Relaxed structures from a DFT study of gaseous Ni(PH3); name: (phosphine)nickel

They can include metastable forms and fragments. An ion may have rearranged or come apart. Learned potentials proposed many of the starting structures.

The neutral form of Ni(PH3) (3 H, 1 Ni and 1 P atoms, singlet), relaxed in ωB97X-D3(BJ):
5
pbc="F F F"
Ni -0.935 0.455 -1.753
P -0.016 0.008 -0.03
H 0.353 -1.325 0.271
H 1.233 0.586 0.298
H -0.636 0.275 1.214

The cation of Ni(PH3) (3 H, 1 Ni and 1 P atoms, charge +1, doublet), relaxed in ωB97X-D3(BJ):
5
pbc="F F F"
Ni -0.979 0.485 -1.874
P 0.036 -0.018 0.069
H 0.36 -1.368 0.263
H 1.264 0.617 0.306
H -0.681 0.283 1.236

The anion of Ni(PH3) (3 H, 1 Ni and 1 P atoms, charge -1, doublet), relaxed in ωB97X-D3(BJ):
5
pbc="F F F"
Ni -1.388 1.122 -1.633
P -0.236 -0.322 0.346
H 0.588 -1.018 1.353
H 0.645 -0.692 -0.692
H 0.39 0.911 0.626
